Relaxed structures: amorphous Mo66Cu34

A learned potential made each cell by melting and quenching, and DFT then relaxed it at 0 K.

A cell of the glass, with its volume free (34 Cu and 66 Mo atoms), relaxed in r2SCAN:
100
Lattice="11.3545 0 0 0 11.3545 0 0 0 11.3545" pbc="T T T"
Mo 4.507 0.757 0.2
Mo 2.604 6.82 0.181
Mo 3.056 9.805 0.462
Mo 0.778 11.231 0.588
Mo 10.123 4.916 0.654
Cu 9.59 0.723 0.821
Cu 11.266 2.6 0.84
Cu 5.031 5.443 0.819
Cu 6.418 2.747 0.886
Mo 7.63 5.083 0.875
Cu 7.167 0.411 1.003
Mo 0.68 8.547 1.186
Cu 8.09 9.492 1.294
Cu 1.987 3.912 1.48
Mo 9.617 7.334 1.541
Cu 6.866 7.469 1.603
Cu 4.558 7.826 1.551
Mo 2.558 1.426 1.73
Mo 0.829 6.151 1.932
Cu 9.096 2.862 2.039
Mo 4.416 3.384 2.542
Mo 10.184 10.149 2.606
Mo 4.233 10.234 2.622
Mo 5.443 1.092 2.725
Mo 3.416 5.819 2.878
Cu 6.723 10.108 3.038
Mo 2.397 8.176 3.123
Cu 8.316 0.738 3.219
Mo 0.157 1.545 3.167
Cu 7.071 3.103 3.246
Mo 1.274 10.564 3.15
Mo 10.98 4.337 3.267
Mo 6.023 5.62 3.335
Mo 8.627 5.381 3.368
Mo 8.243 7.962 3.839
Mo 10.919 7.853 3.909
Mo 3.181 1.031 4.14
Mo 2.222 3.479 4.147
Mo 5.318 8.005 4.297
Mo 9.512 2.759 4.648
Cu 1.162 5.906 4.668
Cu 3.324 9.849 4.983
Mo 9.977 10.968 5.045
Cu 5.379 11.18 4.951
Mo 5.22 2.646 5.133
Mo 4.362 5.133 5.259
Cu 0.998 9.366 5.41
Mo 0.879 0.985 5.529
Mo 7.558 9.938 5.478
Cu 7.602 1.344 5.587
Mo 7.459 4.247 5.553
Mo 3.041 7.405 5.562
Mo 9.958 5.79 5.68
Mo 0.21 3.567 5.9
Mo 7.204 6.912 5.891
Mo 9.662 8.611 6.309
Mo 3.062 2.761 6.506
Cu 2.197 5.243 6.781
Mo 5.296 9.279 6.758
Mo 3.144 0.218 6.868
Cu 10.038 1.464 6.962
Mo 0.462 7.371 7.02
Cu 5.814 0.66 7.149
Mo 9.188 3.978 7.367
Mo 4.66 6.874 7.476
Mo 0.142 10.576 7.485
Cu 6.7 2.832 7.608
Mo 2.636 9.099 7.635
Cu 4.732 4.279 7.732
Mo 8.269 10.892 7.676
Mo 1.079 1.949 8.102
Mo 6.947 5.66 8.076
Cu 9.381 6.626 8.099
Cu 0.115 5.046 8.285
Mo 7.111 8.4 8.415
Mo 9.909 9.046 8.796
Cu 8.704 1.934 8.883
Mo 4.088 1.984 8.872
Cu 2.469 4.091 8.864
Cu 2.08 6.575 8.907
Mo 5.108 10.526 9.147
Mo 2.408 11.16 9.45
Mo 10.841 0.465 9.575
Mo 6.402 1.343 9.844
Cu 10.73 3.213 9.787
Cu 8.908 4.958 9.781
Cu 4.174 5.563 9.767
Mo 3.969 8.276 9.761
Mo 1.122 8.949 9.809
Mo 6.398 4.034 9.967
Mo 8.068 10.729 10.189
Mo 11.041 6.861 10.357
Cu 6.055 6.812 10.492
Mo 1.802 2.097 10.572
Mo 8.446 7.528 10.63
Cu 1.162 4.723 10.732
Cu 8.609 2.756 11.069
Mo 4.056 3.303 11.084
Mo 5.972 9.47 11.198
Mo 10.127 9.646 11.249

A cell of the glass, with its volume free (34 Cu and 66 Mo atoms), relaxed in r2SCAN:
100
Lattice="11.3447 0 0 0 11.3447 0 0 0 11.3447" pbc="T T T"
Mo 4.551 7.489 0.359
Mo 3.068 2.752 0.483
Cu 5.748 3.557 0.467
Mo 5.446 0.787 0.589
Mo 9.574 1.019 0.573
Mo 9.609 9.304 0.626
Cu 2.395 9.311 0.671
Mo 0.487 10.962 0.956
Mo 0.584 2.504 1.238
Cu 1.922 4.968 1.228
Mo 6.49 5.867 1.304
Mo 0.174 7.699 1.279
Mo 9.181 3.566 1.385
Mo 9.137 6.417 1.427
Mo 2.922 0.525 1.708
Mo 7.007 8.368 1.688
Mo 4.83 9.686 1.737
Mo 7.218 2.009 2.13
Cu 11.235 4.94 2.219
Mo 4.174 5.076 2.316
Mo 7.652 10.879 2.258
Mo 2.6 7.446 2.357
Cu 4.731 2.586 2.647
Mo 10.079 0.575 2.963
Cu 2.366 3.061 3.169
Mo 0.762 9.665 3.18
Cu 5.356 0.349 3.317
Mo 9.401 8.978 3.294
Mo 6.793 4.51 3.454
Cu 1.254 0.84 3.627
Mo 4.874 7.161 3.586
Mo 7.896 6.847 3.748
Mo 11.048 6.989 3.716
Cu 11.227 2.971 3.773
Cu 9.485 4.865 3.793
Mo 3.324 10.114 3.842
Cu 8.594 2.693 4.049
Mo 2.083 5.476 3.951
Mo 6.345 9.296 4.229
Cu 6.179 2.178 4.673
Mo 7.832 11.277 4.728
Cu 3.416 1.539 4.755
Cu 2.124 7.937 4.806
Mo 4.606 4.358 4.867
Mo 10.727 10.839 5.145
Cu 9.855 1.654 5.583
Cu 0.042 8.546 5.666
Cu 0.957 1.841 5.801
Cu 10.363 3.944 5.83
Mo 6.37 6.781 5.815
Cu 9.185 6.171 5.855
Mo 8.723 8.744 5.921
Mo 5.095 11.309 5.94
Mo 4.248 8.783 5.979
Mo 1.905 10.537 6.031
Mo 7.376 4.169 6.091
Mo 0.584 5.991 6.1
Mo 2.451 3.855 6.315
Mo 3.41 6.313 6.397
Cu 7.225 1.476 6.757
Mo 4.767 2.424 6.969
Cu 8.96 11.143 7.093
Mo 6.723 9.579 7.232
Mo 1.96 8.36 7.499
Cu 9.255 2.486 7.574
Mo 5.134 4.794 7.641
Mo 10.42 7.419 7.746
Cu 10.954 9.855 7.669
Cu 11.185 0.908 7.813
Cu 2.442 1.435 7.864
Mo 0.433 3.419 8.049
Mo 9.646 4.934 8.146
Mo 4.016 10.603 8.1
Mo 7.645 6.507 8.163
Mo 5.291 7.798 8.296
Mo 7.11 3.443 8.609
Mo 1.027 5.926 8.62
Mo 6.18 0.426 8.91
Cu 1.531 10.685 8.913
Mo 2.733 3.882 9.066
Cu 3.512 6.373 9.125
Mo 8.642 9.274 9.059
Cu 8.643 0.85 9.17
Mo 4.669 2.278 9.587
Cu 3.05 8.724 9.762
Cu 10.571 10.983 9.899
Cu 5.874 5.535 9.976
Mo 10.065 2.763 10.077
Mo 0.381 8.665 10.092
Mo 9.947 6.932 10.239
Mo 1.161 1.627 10.329
Mo 5.512 9.497 10.303
Mo 8.309 4.816 10.578
Mo 7.351 7.639 10.576
Mo 3.394 11.338 10.599
Cu 7.443 2.184 10.838
Mo 11.31 4.722 10.866
Cu 2.027 6.775 11.011
Cu 3.897 5.038 11.085
Mo 7.62 10.737 11.076

A cell of the glass, with its volume free (34 Cu and 66 Mo atoms), relaxed in r2SCAN:
100
Lattice="11.3501 0 0 0 11.3501 0 0 0 11.3501" pbc="T T T"
Cu 9.582 10.129 0.011
Mo 6.887 9.825 0.13
Mo 4.189 8.996 0.37
Mo 5.873 6.907 0.514
Mo 2.215 10.715 0.628
Mo 8.571 5.542 0.711
Cu 8.083 3.003 0.758
Cu 2.526 6.805 0.78
Cu 10.593 3.253 0.9
Mo 3.796 2.145 1.035
Mo 11.079 5.854 1.031
Cu 9.417 1.129 1.289
Mo 6.41 0.903 1.377
Mo 0.134 8.411 1.383
Mo 2.247 4.381 1.507
Mo 1.282 1.592 1.571
Mo 8.818 8.071 1.569
Mo 6.077 4.115 1.8
Cu 11.066 10.892 1.795
Cu 8.334 10.56 2.284
Mo 3.966 11.239 2.342
Cu 2.545 8.758 2.391
Mo 6.015 8.983 2.481
Mo 4.349 6.794 2.572
Cu 1.464 6.461 2.91
Mo 7.178 6.232 2.967
Mo 9.12 4.233 3.095
Mo 0.451 3.939 3.24
Mo 7.841 1.906 3.293
Mo 10.035 6.739 3.305
Mo 4.127 4.503 3.43
Mo 5.217 2.086 3.539
Cu 10.199 9.461 3.501
Mo 10.735 1.709 3.675
Mo 2.531 2.27 3.712
Mo 1.563 11.037 3.7
Mo 6.427 10.944 4.087
Cu 0.907 8.499 4.154
Mo 7.868 8.578 4.418
Mo 4.11 9.141 4.412
Cu 9.021 11.306 4.546
Mo 6.555 4.124 4.742
Mo 3.011 6.956 4.887
Cu 0.386 5.962 5.043
Mo 3.933 0.351 5.114
Mo 5.9 6.996 5.056
Cu 2.156 4.284 5.36
Mo 8.584 2.767 5.54
Mo 8.646 5.749 5.615
Cu 11.209 10.3 5.631
Mo 11.039 3.549 5.803
Mo 9.989 7.94 5.803
Mo 1.498 1.348 5.918
Mo 6.465 1.285 6.02
Cu 4.373 5.204 6.056
Mo 4.244 2.729 6.239
Mo 2.487 9.898 6.302
Cu 1.099 7.809 6.379
Cu 10.216 0.985 6.457
Mo 5.541 9.82 6.483
Mo 8.467 10.347 6.796
Mo 6.657 4.918 7.192
Mo 4.237 7.646 7.23
Mo 7.334 8.017 7.227
Cu 2.287 5.811 7.279
Mo 11.096 5.755 7.542
Cu 9.125 3.99 7.714
Mo 3.888 0.733 7.783
Mo 2.07 3.177 7.917
Mo 0.93 11.282 7.905
Cu 8.281 1.694 7.997
Mo 10.492 8.924 7.983
Mo 11.207 2.438 8.354
Cu 5.994 2.52 8.384
Cu 1.609 7.936 8.548
Mo 4.228 4.767 8.628
Mo 8.934 6.448 8.565
Mo 6.492 11.07 8.559
Cu 9.827 0.063 8.914
Mo 3.352 9.858 9.041
Mo 6.181 6.148 9.321
Mo 5.736 8.707 9.339
Cu 8.405 9.449 9.294
Cu 3.966 2.579 9.76
Cu 7.748 4.126 9.761
Mo 2.171 0.862 9.916
Mo 10.555 4.8 9.852
Mo 1.561 5.697 9.906
Cu 3.74 7.131 9.874
Cu 9.432 2.485 10.146
Cu 0.313 10.075 10.119
Mo 10.579 7.559 10.372
Mo 7.765 0.669 10.574
Mo 1.515 3.325 10.597
Cu 7.959 7.594 10.597
Mo 4.825 0.086 10.686
Cu 1.813 8.445 10.749
Cu 11.107 0.973 10.873
Cu 6.02 2.756 10.852
Mo 4.212 4.831 11.342

A cell of the glass, with its volume free (34 Cu and 66 Mo atoms), relaxed in r2SCAN:
100
Lattice="11.3469 0 0 0 11.3469 0 0 0 11.3469" pbc="T T T"
Mo 11.013 2.941 -0.001
Mo 9.415 10.136 0.063
Mo 4.709 10.984 0.319
Mo 4.322 6.2 0.396
Mo 0.086 0.219 0.569
Mo 8.79 1.483 0.655
Cu 7.144 6.732 0.684
Cu 9.729 6.967 0.701
Mo 2.778 8.393 0.783
Mo 8.485 4.304 0.893
Mo 6.335 2.338 1.138
Cu 5.46 8.512 1.091
Mo 2.234 1.648 1.162
Cu 7.1 10.792 1.301
Cu 1.093 6.553 1.456
Mo 11.214 9.216 1.727
Mo 4.114 3.539 1.85
Mo 2.75 10.558 2.035
Mo 10.661 4.787 2.245
Mo 8.42 8.735 2.175
Cu 1.697 4.024 2.375
Mo 10.809 2.316 2.501
Mo 5.977 5.019 2.477
Cu 4.54 1.013 2.593
Mo 9.333 0.005 2.724
Cu 3.2 6.085 2.677
Mo 8.279 5.961 2.959
Cu 5.412 10.139 2.995
Cu 6.814 0.817 3.223
Cu 4.028 8.259 3.219
Mo 8.31 2.995 3.287
Mo 10.443 7.268 3.258
Cu 6.327 7.619 3.309
Mo 1.441 8.512 3.558
Mo 0.723 11.319 3.551
Mo 2.474 1.808 3.768
Mo 5.623 2.977 4.128
Cu 7.452 9.98 4.149
Mo 1.143 5.858 4.257
Cu 3.256 4.248 4.4
Cu 0.686 3.479 4.478
Mo 10.088 9.666 4.596
Mo 3.326 10.554 4.569
Cu 4.578 6.232 4.702
Mo 9.737 4.805 4.813
Mo 10.675 1.482 5.081
Mo 8.303 0.978 5.248
Mo 8.414 7.681 5.156
Mo 6.922 5.606 5.408
Mo 2.787 7.894 5.567
Mo 5.678 8.59 5.694
Mo 5.863 0.087 5.822
Mo 4.18 1.754 5.923
Mo 11.272 7.187 5.889
Cu 1.763 0.817 6.059
Mo 7.027 3.191 6.239
Mo 0.878 9.836 6.186
Cu 2.156 3.261 6.365
Cu 4.571 4.383 6.491
Cu 7.991 9.925 6.487
Mo 11.265 4.394 6.816
Mo 3.854 9.956 6.973
Mo 2.245 5.773 7.091
Cu 10.003 11.306 7.061
Cu 9.378 2.669 7.198
Mo 8.967 5.751 7.201
Mo 4.576 7.022 7.478
Mo 10.118 8.666 7.494
Cu 0.351 1.796 7.719
Mo 7.454 7.671 7.826
Mo 7.536 0.82 7.87
Mo 1.757 8.328 8.095
Mo 6.583 4.971 8.155
Cu 2.966 2.107 8.285
Mo 5.56 2.403 8.324
Mo 6.043 9.69 8.324
Cu 2.033 11.156 8.272
Mo 11.193 6.495 8.613
Mo 1.219 4.057 8.946
Cu 8.562 10.112 8.948
Cu 4.309 0.137 9.065
Mo 4.077 4.531 9.106
Cu 10.013 4.103 9.185
Mo 11.196 10.434 9.306
Mo 9.813 1.267 9.52
Mo 7.859 2.948 9.831
Mo 5.793 6.986 9.768
Mo 2.516 6.511 9.923
Cu 9.254 7.957 9.893
Mo 4.042 8.894 9.879
Cu 1.379 1.539 9.987
Cu 8.366 5.732 9.974
Mo 6.774 0.378 10.257
Mo 0.588 8.391 10.63
Mo 4.255 2.045 10.732
Cu 2.26 10.693 10.688
Cu 7.098 9.078 10.765
Mo 6.047 4.401 10.91
Cu 11.268 5.5 10.952
Mo 2.279 4.087 11.192

A cell of the glass, with its volume free (34 Cu and 66 Mo atoms), relaxed in r2SCAN:
100
Lattice="11.3559 0 0 0 11.3559 0 0 0 11.3559" pbc="T T T"
Mo 2.473 6.295 0.289
Mo 8.993 1.275 0.528
Mo 10.399 10.445 0.466
Mo 4.255 3.895 0.564
Cu 6.745 2.797 0.708
Cu 6.537 0.193 0.925
Mo 2.644 1.579 0.913
Mo 7.21 5.643 1.121
Mo 3.257 8.57 1.056
Mo 9.429 3.871 1.221
Mo 8.774 7.963 1.282
Mo 0.237 2.413 1.387
Mo 0.249 7.876 1.512
Mo 6.24 8.669 1.493
Mo 1.174 10.739 1.713
Cu 0.561 5.13 1.944
Mo 4.057 10.737 1.923
Mo 4.658 6.313 2.013
Cu 8.362 10.474 2.068
Mo 4.874 1.726 2.466
Mo 2.798 3.999 2.512
Mo 7.7 1.698 2.836
Mo 9.771 6.298 2.857
Mo 10.288 0.94 3.005
Mo 2.314 6.882 2.995
Cu 10.282 9.505 3.02
Mo 5.666 4.01 3.057
Mo 1.993 1.313 3.526
Mo 8.167 4.164 3.462
Mo 6.823 6.641 3.508
Mo 6.324 10.798 3.46
Mo 10.903 3.393 3.74
Mo 2.462 9.532 3.844
Mo 4.782 8.54 4.053
Mo 7.973 8.762 4.186
Cu 0.214 7.928 4.263
Cu 0.603 5.59 4.403
Cu 0.266 10.652 4.584
Mo 4.189 0.09 4.69
Mo 4.225 5.534 4.687
Cu 4.012 2.799 4.772
Cu 1.834 3.654 4.938
Mo 8.83 11.158 4.874
Mo 6.463 1.936 4.99
Mo 9.21 6.034 5.322
Mo 0.076 1.712 5.489
Mo 8.92 2.688 5.486
Mo 2.604 7.207 5.461
Mo 6.806 4.923 5.732
Cu 9.972 8.735 5.795
Mo 6.414 7.63 6.021
Mo 6.222 10.396 6.236
Cu 2.145 11.269 6.185
Cu 1.149 9.088 6.27
Cu 11.056 4.243 6.356
Cu 0.269 6.652 6.527
Cu 3.813 9.236 6.594
Cu 2.57 2.284 6.797
Cu 2.273 4.99 6.828
Cu 10.642 10.875 6.888
Mo 5.018 1.216 6.986
Cu 4.554 3.899 6.974
Mo 8.127 0.763 7.102
Mo 4.386 6.607 7.373
Cu 6.844 3.012 7.473
Cu 8.803 4.317 7.645
Mo 8.516 7.105 7.566
Cu 10.218 2.241 7.756
Mo 8.41 9.629 7.834
Cu 0.918 0.902 8.038
Cu 11.035 8.378 7.994
Mo 6.44 5.631 8.307
Mo 5.986 8.767 8.401
Cu 1.716 9.987 8.409
Cu 10.539 5.671 8.468
Mo 4.134 10.978 8.585
Mo 1.011 3.572 8.653
Mo 1.526 6.516 8.97
Mo 6.636 0.295 9.17
Cu 5.205 2.719 9.192
Mo 3.547 4.969 9.293
Cu 10.807 10.379 9.261
Cu 9.306 0.769 9.407
Mo 3.36 8.231 9.424
Mo 2.794 2.031 9.548
Cu 7.78 2.695 9.694
Mo 10.285 3.3 10.158
Mo 8.597 5.377 10.216
Mo 7.431 7.615 10.245
Mo 9.948 8.016 10.161
Cu 6.185 4.421 10.433
Mo 0.489 1.103 10.568
Mo 5.051 6.796 10.68
Mo 1.037 8.755 10.71
Mo 8.017 10.101 10.709
Mo 5.195 9.779 10.758
Cu 2.728 10.784 10.76
Cu 4.806 1.133 11.005
Mo 11.059 5.946 11.029
Mo 1.603 3.956 11.114

A cell of the glass, with its volume free (34 Cu and 66 Mo atoms), relaxed in r2SCAN:
100
Lattice="11.3565 0 0 0 11.3565 0 0 0 11.3565" pbc="T T T"
Mo 0.187 1.254 0.105
Cu 10.765 10.034 0.142
Mo 1.109 3.769 0.247
Mo 7.562 4.531 0.344
Mo 8.289 8.899 0.364
Cu 6.509 7.043 0.566
Cu 10.724 7.502 0.626
Mo 8.684 0.129 0.815
Cu 4.753 5.459 1.048
Mo 5.993 9.714 1.107
Cu 2.959 1.985 1.201
Cu 10.492 5.044 1.214
Mo 2.026 6.734 1.167
Mo 9.564 2.636 1.277
Mo 3.356 9.408 1.36
Mo 6.703 1.559 1.531
Cu 8.659 6.579 1.52
Cu 3.011 4.266 1.917
Mo 0.914 9.095 1.9
Cu 1.848 0.164 2.085
Cu 4.524 0.219 2.353
Cu 0.874 2.418 2.41
Cu 6.54 5.54 2.519
Mo 4.731 7.583 2.611
Mo 9.696 9.015 2.557
Mo 10.638 0.242 2.843
Cu 4.672 2.76 2.778
Cu 8.685 4.526 2.917
Cu 1.041 5.04 2.857
Mo 7.247 8.041 3.136
Mo 7.648 10.601 3.164
Mo 10.434 6.495 3.351
Mo 8.759 1.78 3.566
Mo 2.393 7.266 3.704
Cu 4.493 5.133 3.808
Cu 6.723 3.515 3.88
Cu 2.426 10.104 3.896
Cu 6.103 1.143 4.142
Mo 10.757 3.515 4.12
Mo 4.948 9.735 4.257
Cu 3.613 0.946 4.38
Mo 2.358 3.429 4.404
Mo 0.267 8.829 4.402
Cu 1.227 1.06 4.481
Mo 7.054 5.993 4.966
Mo 9.628 10.239 5.086
Mo 4.951 7.397 5.403
Mo 7.088 9.088 5.447
Mo 4.636 2.999 5.499
Mo 0.396 6.152 5.464
Mo 9.301 7.441 5.459
Cu 10.509 1.343 5.612
Mo 9.098 4.59 5.666
Cu 7.955 0.626 5.794
Mo 2.906 5.435 5.911
Mo 2.475 8.258 6.015
Cu 3.101 10.774 6.148
Cu 7.118 2.925 6.257
Cu 0.73 10.85 6.267
Mo 5.406 0.536 6.543
Mo 0.564 3.705 6.508
Mo 2.704 2.003 6.826
Mo 5.436 5.021 6.862
Mo 11.286 8.539 7.045
Mo 7.095 6.842 7.449
Mo 4.965 9.371 7.379
Mo 9.628 2.814 7.478
Cu 9.777 11.227 7.492
Cu 7.388 10.408 7.681
Mo 8.914 8.408 7.822
Mo 10.157 5.849 7.914
Cu 7.55 1.39 8.115
Mo 1.39 6.455 8.085
Mo 3.209 4.254 8.217
Mo 0.762 1.118 8.305
Mo 2.216 9.399 8.307
Mo 4.058 7.146 8.403
Mo 3.745 0.272 8.53
Mo 5.261 2.522 8.532
Mo 7.672 4.238 8.536
Mo 0.61 3.728 9.054
Cu 11.305 10.264 9.18
Cu 10.655 8.002 9.626
Mo 9.717 1.376 9.722
Mo 5.729 5.435 9.714
Mo 6.492 8.363 9.696
Cu 8.967 10.175 9.656
Mo 2.588 2.194 9.953
Mo 6.679 11.192 10.049
Mo 8.484 6.493 10.135
Mo 4.273 9.608 10.135
Mo 9.714 3.914 10.264
Mo 2.786 5.352 10.445
Cu 0.124 5.899 10.39
Mo 1.796 8.173 10.475
Mo 7.223 2.359 10.576
Mo 2.01 10.943 10.729
Mo 4.699 3.392 10.989
Mo 4.7 0.707 11.153
Cu 4.271 7.387 11.157
